Relaxed point defects in Hf2MoC3 (P-3m1)

Each is one defect in a periodic cell, named by the atoms that it adds and removes. Nearby atoms may have rearranged, and its site needn't be the most stable one. Unless it was free, the lattice is the bulk crystal's, which may come from another functional.

One interstitial C atom (C37Hf24Mo12), relaxed in r2SCAN with the lattice free:
73
Lattice="-3.2314 -5.597 7.8567 -6.4628 0 -7.8567 3.2314 -5.597 -7.8567" pbc="T T T"
C -3.23 -5.6 -11.775
Hf -3.239 -7.475 -10.486
Hf -4.852 -4.675 -10.481
Hf -1.614 -4.668 -10.269
C -1.616 -6.701 -9.15
C -3.375 -3.65 -9.15
C -4.88 -6.556 -9.094
C -1.614 -4.668 -8
Mo -6.446 -11.056 -7.86
Mo -4.731 -8.483 -7.86
Mo -1.614 -8.256 -7.863
Mo -3.471 -5.738 -7.877
Mo 0.241 -5.74 -7.877
Mo -4.721 -2.874 -7.863
C -6.474 -7.477 -6.664
C -1.614 -4.668 -6.653
C -6.445 -1.874 -6.664
C -4.846 -10.265 -6.615
C -3.25 -7.475 -6.613
C 0.023 -7.472 -6.606
C -4.861 -4.683 -6.606
C 1.635 -4.68 -6.613
C -3.227 -1.848 -6.613
Hf -6.448 -9.322 -5.295
Hf -3.228 -9.348 -5.295
Hf -1.61 -6.569 -5.26
Hf -4.865 -6.54 -5.295
Hf 1.633 -6.547 -5.295
Hf -6.463 -3.719 -5.31
Hf -3.262 -3.72 -5.26
Hf 0.03 -3.714 -5.26
Hf -4.861 -0.93 -5.295
C -4.845 -8.399 -3.918
C -1.618 -8.398 -3.946
C -6.468 -5.596 -3.94
C -3.223 -5.597 -3.944
C -0.005 -5.596 -3.944
C -4.843 -2.8 -3.946
C -1.615 -2.81 -3.944
C -3.23 -0.004 -3.918
Hf -1.602 -10.268 -2.629
Hf -6.464 -7.454 -2.629
Hf -3.233 -7.457 -2.624
Hf -8.077 -4.668 -2.625
Hf -1.614 -4.668 -2.618
Hf -3.22 -1.871 -2.624
Hf -0.003 -7.472 -2.515
Hf -4.848 -4.661 -2.515
Hf 0.009 -1.87 -2.515
C -3.084 -9.249 -1.293
C 0.011 -9.346 -1.24
C -8.069 -6.518 -1.24
C -4.848 -6.492 -1.237
C -1.621 -6.52 -1.239
C -6.478 -3.736 -1.24
C -3.215 -3.735 -1.239
C -0.006 -3.747 -1.239
C -1.577 -0.955 -1.237
Mo -1.738 -8.47 -0.006
Mo -4.845 -8.121 -0.02
Mo -6.591 -5.658 -0.004
Mo -3.098 -5.662 -0.011
Mo -0.011 -5.456 -0.011
Mo -1.733 -2.885 -0.011
C -4.849 -4.651 1.193
C -1.614 -4.668 1.222
C -3.235 -7.445 1.25
Hf -1.6 -6.54 2.546
Hf -3.243 -3.744 2.546
Hf -4.841 -6.513 2.561
C -1.613 -8.402 3.911
C -3.222 -5.597 3.917
C -1.615 -2.81 3.917
